Relaxed structures from a DFT study of a Si dangling bond (backed by two C and one N) near the interface of nitrided SiO2 on 4H-SiC(11-20)

They can include metastable forms and reference structures, such as a clean host or a free molecule. Learned potentials proposed many of the starting structures, and made any amorphous part.

A reaction's end (C68ClH5N12O60Si107), relaxed in HSE06:
253
Lattice="10.6618 0 0 0 10.0772 0 0.2082 1.0451 27.3764" pbc="T T T"
Si 2.635 0.173 0.61
C 2.726 2.134 0.578
Si 8.016 0.406 0.74
Si 0.953 2.886 0.651
Si 9.954 5.391 0.693
Si 6.202 7.819 0.724
C 6.305 9.693 0.715
Si 6.267 2.856 0.799
Si 4.595 5.288 0.795
Si 0.94 7.847 0.782
N 7.85 2.153 0.927
N 0.876 4.647 0.866
N 6.214 4.606 0.914
N 4.634 7.038 0.924
N 10.018 7.139 0.915
N 1.009 9.608 0.867
C 0.042 2.131 2.141
C 8.937 4.671 2.133
C 3.622 9.662 2.135
Si 0.078 0.242 2.18
Si 5.378 0.266 2.21
Si 3.583 2.747 2.211
Si 8.913 2.78 2.186
C 3.584 4.644 2.231
Si 1.821 5.277 2.211
Si 7.168 5.287 2.209
C 1.881 7.157 2.226
C 7.212 7.174 2.161
Si 3.652 7.755 2.216
Si 8.986 7.802 2.19
C 8.966 9.704 2.166
C 5.347 2.148 2.257
Si 2.722 0.222 3.714
Si 8.072 0.252 3.738
C 2.694 2.12 3.732
Si 0.919 2.755 3.724
Si 9.825 5.287 3.729
Si 6.303 7.802 3.736
C 0.942 9.69 3.745
C 6.29 9.694 3.734
C 8.065 2.154 3.756
Si 6.274 2.771 3.767
C 0.937 4.648 3.752
C 6.288 4.664 3.765
Si 4.498 5.278 3.766
C 4.523 7.179 3.772
C 9.836 7.187 3.755
Si 0.962 7.797 3.756
Si 0.063 0.244 5.283
Si 5.397 0.243 5.273
C 0.051 2.137 5.274
C 5.382 2.138 5.288
Si 3.602 2.754 5.274
Si 8.941 2.766 5.29
C 3.607 4.644 5.291
C 8.942 4.655 5.274
Si 1.831 5.278 5.283
Si 7.169 5.288 5.291
C 1.847 7.174 5.287
C 7.181 7.182 5.277
Si 3.625 7.801 5.291
Si 8.954 7.805 5.285
C 3.618 9.69 5.265
C 8.948 9.693 5.279
C 2.717 2.137 6.815
C 8.049 2.142 6.826
Si 0.943 2.761 6.809
Si 6.272 2.766 6.817
C 0.945 4.65 6.818
C 6.278 4.655 6.825
Si 4.501 5.282 6.821
Si 9.835 5.285 6.811
C 4.51 7.177 6.825
C 9.842 7.179 6.817
Si 0.955 7.801 6.815
Si 6.285 7.804 6.809
C 0.951 9.69 6.823
C 6.281 9.692 6.812
Si 2.725 10.321 6.81
Si 8.057 10.325 6.815
C 5.382 2.142 8.343
C 10.715 2.137 8.345
C 8.942 4.652 8.349
Si 1.835 5.283 8.348
C 1.846 7.177 8.343
C 7.177 7.18 8.339
Si 8.952 7.803 8.346
Si 5.391 10.325 8.345
Si 3.607 2.763 8.354
Si 8.941 2.763 8.359
C 3.61 4.652 8.353
Si 7.169 5.288 8.353
Si 3.62 7.803 8.356
C 3.614 9.693 8.352
C 8.948 9.693 8.352
Si 10.724 10.322 8.362
C 2.715 2.139 9.897
C 8.044 2.141 9.9
Si 0.935 2.759 9.88
Si 6.27 2.77 9.87
C 0.942 4.648 9.88
C 6.278 4.658 9.889
Si 4.505 5.286 9.882
Si 9.828 5.281 9.884
C 4.517 7.182 9.891
C 9.845 7.176 9.874
Si 0.962 7.8 9.874
Si 6.291 7.805 9.872
C 0.952 9.689 9.91
C 6.283 9.693 9.877
Si 2.728 10.32 9.897
Si 8.058 10.325 9.889
C 10.7 2.133 11.407
C 5.392 2.154 11.393
Si 3.6 2.767 11.434
Si 8.923 2.753 11.445
C 8.925 4.646 11.428
C 3.626 4.66 11.415
Si 1.841 5.274 11.404
Si 7.153 5.293 11.429
C 1.86 7.18 11.39
C 7.183 7.189 11.399
Si 3.639 7.803 11.433
Si 8.968 7.808 11.403
C 3.62 9.7 11.442
C 8.941 9.701 11.428
Si 5.406 10.33 11.41
Si 10.72 10.313 11.459
C 0.933 4.629 12.941
Si 9.852 5.299 12.925
C 9.898 7.18 12.922
Si 1.002 7.794 12.94
C 2.656 2.142 13
Si 0.898 2.727 12.955
Si 6.246 2.776 12.95
C 6.269 4.666 13.016
Si 4.483 5.292 12.976
C 4.561 7.174 12.997
Si 6.328 7.802 12.956
C 6.303 9.698 12.963
Si 2.708 10.334 12.983
Si 8.08 10.304 13.003
C 8.024 2.136 13.051
C 0.953 9.681 13.056
N 5.167 2.12 14.149
N 2.014 7.104 14.197
N 7.341 7.151 14.243
N 10.595 2.012 14.261
N 3.483 4.624 14.276
N 9.023 9.584 14.324
Si 3.614 2.874 14.428
Si 1.881 5.374 14.373
Si 8.951 7.827 14.398
Si 5.33 10.458 14.367
Si 9.056 2.808 14.481
C 9.015 4.691 14.516
Si 7.253 5.4 14.46
Si 3.585 7.811 14.459
C 3.641 9.675 14.464
Si 10.608 10.338 14.547
H 3.13 10.028 15.368
O 0.925 5.164 15.692
O 9.668 7.134 15.701
O 6.253 10.235 15.664
O 6.529 5.024 15.85
Si 9.996 5.53 15.891
O 4.142 7.266 15.882
O 3.151 2.536 15.974
H 5.56 2.68 16.124
O 0.453 9.932 16.067
Cl 8.542 2.206 16.365
H 6.22 2.763 16.431
O 4.167 4.682 17.087
Si 5.748 5.034 17.249
Si 6.284 9.98 17.235
Si 3.321 3.345 17.394
O 9.554 5.145 17.392
Si 4.561 7.526 17.419
O 5.018 9.057 17.581
O 7.666 9.283 17.623
Si 0.518 9.983 17.709
O 5.784 6.544 17.807
O 1.88 3.613 18.044
O 6.263 1.245 18.088
O 0.459 1.446 18.143
O 6.38 3.98 18.299
O 1.907 9.381 18.276
O 3.345 7.273 18.449
O 4.159 2.561 18.545
O 10.011 9.206 18.527
Si 5.756 2.573 18.816
Si 0.942 2.703 19.001
Si 9.864 5.056 18.971
Si 8.473 9.318 19.017
O 0.436 6.044 19.339
Si 2.713 8.462 19.34
O 10.289 3.555 19.384
O 8.608 5.527 19.884
O 7.894 8.064 19.851
O 8.227 10.634 19.945
O 3.937 9.243 20.048
O 1.781 2.257 20.302
O 6.258 2.414 20.331
O 1.776 7.893 20.532
Si 0.654 6.77 20.77
Si 8.43 6.876 20.782
Si 7.17 1.237 20.979
O 9.899 7.384 21.262
Si 4.539 9.764 21.448
O 6.114 10.16 21.434
Si 2.339 1.858 21.745
O 3.705 1.022 21.767
O 1.029 5.689 21.918
O 7.461 6.613 22.037
O 8.037 1.958 22.148
O 1.169 1.001 22.479
O 4.3 8.6 22.542
O 2.693 3.156 22.65
O 9.669 4.109 22.667
O 6.994 4.222 22.967
Si 8.311 3.275 23.058
Si 10.836 5.14 23.182
Si 6.836 5.801 23.302
O 5.303 6.323 23.56
Si 4.937 7.898 23.843
O 10.185 6.35 24.001
O 6.389 8.543 24.07
Si 1.024 10.856 24.072
Si 2.333 3.388 24.206
O 1.206 4.524 24.248
O 1.903 9.595 24.526
O 10.14 10.736 24.452
O 8.573 2.787 24.586
O 7.688 5.995 24.676
O 1.665 2.057 24.829
O 7.567 10.522 25.032
O 3.606 3.754 25.111
Si 9.096 6.661 25.128
O 4.001 8.238 25.133
O 8.885 8.258 25.055
Si 8.894 1.337 25.206
Si 7.432 8.935 25.207
Si 2.844 9.183 25.771
Si 4.048 3.999 26.639
O 9.533 6.134 26.596
O 6.911 8.407 26.635
O 3.386 10.496 26.624
O 9.166 1.328 26.792
O 5.597 3.478 26.849
H 0.422 3.623 26.791
O 1.885 8.381 26.8
O 4.119 5.624 26.865
H 5.976 11.084 27.201

A reaction's end (C68ClH3N12O60Si107), relaxed in HSE06:
251
Lattice="10.6618 0 0 0 10.0772 0 0.2082 1.0451 27.3764" pbc="T T T"
Si 2.636 0.171 0.614
C 2.727 2.132 0.583
Si 8.018 0.406 0.741
Si 0.954 2.884 0.655
Si 9.955 5.389 0.695
Si 6.204 7.817 0.727
C 6.307 9.691 0.718
Si 6.267 2.854 0.802
Si 4.596 5.286 0.799
Si 0.942 7.845 0.786
N 7.851 2.152 0.93
N 0.878 4.645 0.869
N 6.216 4.604 0.918
N 4.635 7.036 0.927
N 10.02 7.136 0.917
N 1.01 9.606 0.87
C 0.043 2.129 2.145
C 8.939 4.669 2.135
C 3.624 9.659 2.139
Si 0.08 0.24 2.184
Si 5.38 0.264 2.213
Si 3.585 2.745 2.216
Si 8.914 2.778 2.189
C 3.586 4.642 2.234
Si 1.823 5.274 2.215
Si 7.17 5.285 2.212
C 1.883 7.155 2.23
C 7.214 7.172 2.164
Si 3.654 7.753 2.22
Si 8.988 7.8 2.193
C 8.968 9.702 2.167
C 5.348 2.146 2.261
Si 2.724 0.22 3.718
Si 8.074 0.25 3.741
C 2.696 2.118 3.737
Si 0.922 2.753 3.73
Si 9.828 5.285 3.732
Si 6.306 7.8 3.739
C 0.944 9.688 3.749
C 6.292 9.692 3.737
C 8.067 2.152 3.76
Si 6.276 2.768 3.772
C 0.939 4.646 3.756
C 6.29 4.662 3.769
Si 4.5 5.276 3.77
C 4.526 7.176 3.775
C 9.839 7.186 3.757
Si 0.964 7.795 3.76
Si 0.065 0.242 5.287
Si 5.4 0.241 5.277
C 0.054 2.135 5.279
C 5.385 2.136 5.295
Si 3.604 2.752 5.279
Si 8.944 2.764 5.294
C 3.61 4.642 5.295
C 8.945 4.653 5.277
Si 1.834 5.276 5.287
Si 7.171 5.286 5.295
C 1.85 7.172 5.29
C 7.184 7.179 5.279
Si 3.627 7.799 5.294
Si 8.957 7.803 5.288
C 3.62 9.688 5.268
C 8.951 9.691 5.281
C 2.721 2.135 6.821
C 8.053 2.14 6.83
Si 0.946 2.76 6.815
Si 6.276 2.764 6.825
C 0.948 4.648 6.822
C 6.281 4.653 6.827
Si 4.504 5.28 6.825
Si 9.838 5.284 6.814
C 4.513 7.175 6.828
C 9.845 7.177 6.819
Si 0.959 7.8 6.819
Si 6.288 7.802 6.812
C 0.954 9.688 6.826
C 6.284 9.69 6.814
Si 2.729 10.319 6.814
Si 8.061 10.323 6.818
C 1.85 7.176 8.346
C 7.181 7.178 8.342
Si 8.956 7.801 8.348
Si 5.395 10.324 8.348
C 5.387 2.14 8.354
C 10.72 2.136 8.351
Si 3.612 2.762 8.361
Si 8.945 2.762 8.364
C 8.947 4.65 8.351
C 3.614 4.651 8.357
Si 1.839 5.281 8.351
Si 7.173 5.285 8.355
Si 3.624 7.802 8.359
C 3.618 9.691 8.355
C 8.952 9.691 8.354
Si 0.066 10.32 8.366
C 2.721 2.138 9.905
C 8.05 2.139 9.905
Si 0.942 2.757 9.888
Si 6.275 2.767 9.885
C 0.948 4.646 9.883
C 6.282 4.655 9.889
Si 4.509 5.285 9.886
Si 9.834 5.279 9.886
C 4.522 7.181 9.894
C 9.85 7.175 9.876
Si 0.966 7.798 9.877
Si 6.296 7.804 9.875
C 0.957 9.688 9.914
C 6.288 9.692 9.876
Si 2.733 10.319 9.9
Si 8.064 10.323 9.891
C 10.713 2.132 11.418
C 5.396 2.151 11.416
Si 3.607 2.767 11.445
Si 8.932 2.752 11.449
C 8.932 4.645 11.429
C 3.63 4.659 11.419
Si 1.846 5.273 11.409
Si 7.16 5.29 11.425
C 1.864 7.178 11.393
C 7.189 7.187 11.401
Si 3.644 7.801 11.435
Si 8.974 7.806 11.405
C 3.624 9.698 11.443
C 8.948 9.699 11.429
Si 5.41 10.327 11.409
Si 10.727 10.312 11.463
C 0.941 4.628 12.947
Si 9.859 5.297 12.926
C 9.903 7.178 12.925
Si 1.007 7.794 12.943
C 2.681 2.144 13.019
C 8.034 2.135 13.047
Si 0.913 2.725 12.971
Si 6.257 2.774 12.975
C 6.276 4.663 13.002
Si 4.49 5.29 12.979
C 4.566 7.173 12.999
Si 6.332 7.802 12.959
C 6.306 9.7 12.952
Si 2.715 10.336 12.987
Si 8.085 10.303 13.001
C 0.959 9.681 13.061
N 5.224 2.14 14.242
N 2.02 7.104 14.199
N 7.343 7.141 14.247
N 10.599 2.012 14.276
N 3.494 4.623 14.284
N 9.026 9.579 14.322
Si 1.89 5.373 14.377
Si 7.254 5.388 14.444
Si 8.953 7.823 14.4
Si 5.345 10.455 14.369
Si 9.055 2.806 14.481
Si 3.646 2.874 14.457
C 9.019 4.69 14.513
Si 3.59 7.814 14.458
C 3.65 9.68 14.463
Si 10.609 10.335 14.551
H 3.139 10.035 15.367
O 6.288 10.107 15.618
O 0.929 5.164 15.695
O 9.67 7.131 15.704
O 6.476 4.948 15.787
Si 9.998 5.526 15.889
O 4.14 7.27 15.883
O 3.142 2.522 15.984
O 0.45 9.923 16.072
Cl 8.442 2.22 16.328
O 4.142 4.669 17.074
Si 5.726 5.014 17.197
Si 6.29 9.957 17.197
Si 3.293 3.338 17.398
O 9.547 5.133 17.386
Si 4.571 7.516 17.417
O 5.037 9.041 17.6
O 7.674 9.297 17.628
Si 0.518 9.968 17.711
O 5.796 6.518 17.765
O 6.209 1.296 17.906
O 1.851 3.606 18.044
O 0.446 1.428 18.153
O 6.371 3.933 18.198
O 1.91 9.364 18.27
O 3.364 7.258 18.456
O 10.018 9.184 18.533
O 4.133 2.566 18.555
Si 5.739 2.556 18.753
Si 0.92 2.692 19.005
Si 9.85 5.043 18.965
Si 8.479 9.309 19.017
O 0.427 6.022 19.338
Si 2.717 8.448 19.338
O 10.262 3.539 19.383
O 8.592 5.521 19.875
O 7.889 8.061 19.851
O 8.223 10.633 19.926
O 3.931 9.238 20.05
O 1.761 2.259 20.308
O 6.261 2.381 20.255
O 1.775 7.874 20.523
Si 0.65 6.755 20.765
Si 8.424 6.869 20.778
Si 7.165 1.234 20.957
O 9.895 7.371 21.255
Si 4.534 9.767 21.446
O 6.11 10.164 21.425
Si 2.333 1.859 21.746
O 3.703 1.028 21.755
O 1.026 5.68 21.918
O 7.457 6.611 22.035
O 8.019 1.97 22.124
O 1.171 0.994 22.482
O 4.299 8.609 22.547
O 2.69 3.153 22.654
O 9.66 4.11 22.661
Si 8.301 3.275 23.048
O 6.984 4.223 22.965
Si 10.83 5.134 23.181
Si 6.831 5.802 23.303
O 5.299 6.326 23.559
Si 4.936 7.901 23.845
O 10.182 6.346 24
O 6.39 8.541 24.071
Si 1.024 10.851 24.076
Si 2.328 3.384 24.211
O 1.195 4.513 24.25
O 1.9 9.59 24.532
O 10.138 10.735 24.45
O 8.565 2.78 24.573
O 7.685 5.993 24.675
O 1.665 2.051 24.834
O 7.565 10.518 25.033
O 3.6 3.755 25.115
Si 9.094 6.657 25.13
O 4.002 8.238 25.136
O 8.885 8.255 25.057
Si 8.892 1.335 25.204
Si 7.432 8.932 25.21
Si 2.844 9.182 25.776
Si 4.048 3.998 26.643
O 9.534 6.131 26.597
O 6.911 8.404 26.638
O 3.387 10.494 26.627
O 9.165 1.332 26.79
H 0.424 3.62 26.795
O 1.888 8.378 26.805
O 5.597 3.477 26.852
O 4.12 5.622 26.869
H 5.977 11.082 27.204
